Relaxed point defects in MnCo7 (Fm-3m)

Each is one defect in a periodic cell, named by the atoms that it adds and removes. Nearby atoms may have rearranged, and its site needn't be the most stable one. Unless it was free, the lattice is the bulk crystal's, which may come from another functional.

One interstitial Be atom (BeCo56Mn8, net moment 126.6 μB), relaxed in r2SCAN with the lattice free:
65
Lattice="7.1283 0 -7.1283 -7.1283 -7.1283 0 0 7.1283 -7.1283" pbc="T T T"
Co 5.36 5.357 -14.065
Co 0.018 0.015 -10.713
Co 1.796 1.793 -10.717
Co 3.574 3.571 -10.713
Co 5.36 5.357 -10.717
Co 0.022 -1.771 -8.927
Co 3.37 -1.771 -8.927
Co -1.768 0.019 -8.927
Co 1.776 0.036 -8.929
Co 5.36 0.219 -8.927
Co 0.039 1.773 -8.929
Co 3.553 1.813 -8.929
Co -1.768 3.367 -8.927
Co 1.816 3.55 -8.929
Co 5.36 3.567 -8.927
Co 0.222 5.357 -8.927
Co 3.57 5.357 -8.927
Co 3.591 -0.002 -7.159
Co 0.001 3.588 -7.159
Co -1.767 -5.315 -7.12
Mn -3.555 -3.558 -7.141
Co 0.018 -3.557 -7.141
Co -5.312 -1.77 -7.12
Co -1.768 -1.771 -7.138
Co 1.776 -1.772 -7.12
Co -3.554 0.015 -7.141
Mn 0.019 0.016 -7.141
Co -1.769 1.773 -7.12
Co 1.796 1.793 -7.135
Co 0.022 -5.335 -5.363
Co -1.767 -3.578 -5.383
Co 1.796 -3.561 -5.363
Co -3.575 -1.77 -5.383
Co 0.039 -1.772 -5.383
Co -5.332 0.019 -5.363
Co -1.769 0.036 -5.383
Co 1.796 0.022 -5.363
Co -3.558 1.793 -5.363
Co 0.025 1.793 -5.363
Co 3.567 1.793 -5.363
Co 1.796 3.564 -5.363
Co -1.767 -7.092 -5.343
Co -7.089 -1.77 -5.343
Co 3.553 -1.772 -5.343
Co -1.769 3.55 -5.343
Co -1.768 -1.771 -3.789
Mn -3.555 -7.113 -3.586
Co -1.767 -5.356 -3.606
Mn -7.11 -3.558 -3.586
Co -3.537 -3.54 -3.568
Mn 0.005 -3.544 -3.572
Co -5.352 -1.77 -3.606
Co 1.816 -1.772 -3.606
Mn -3.541 0.002 -3.572
Co 0.001 -0.002 -3.568
Co -1.769 1.813 -3.606
Co 1.796 1.793 -3.592
Co -5.312 -7.092 -1.798
Co -3.575 -5.356 -1.798
Co -7.089 -5.315 -1.798
Co -5.352 -3.578 -1.798
Be -1.768 -1.771 -1.799
Co -5.332 -5.335 -0.009
Mn -3.541 -3.544 -0.026
Mn 0.005 0.002 -0.026
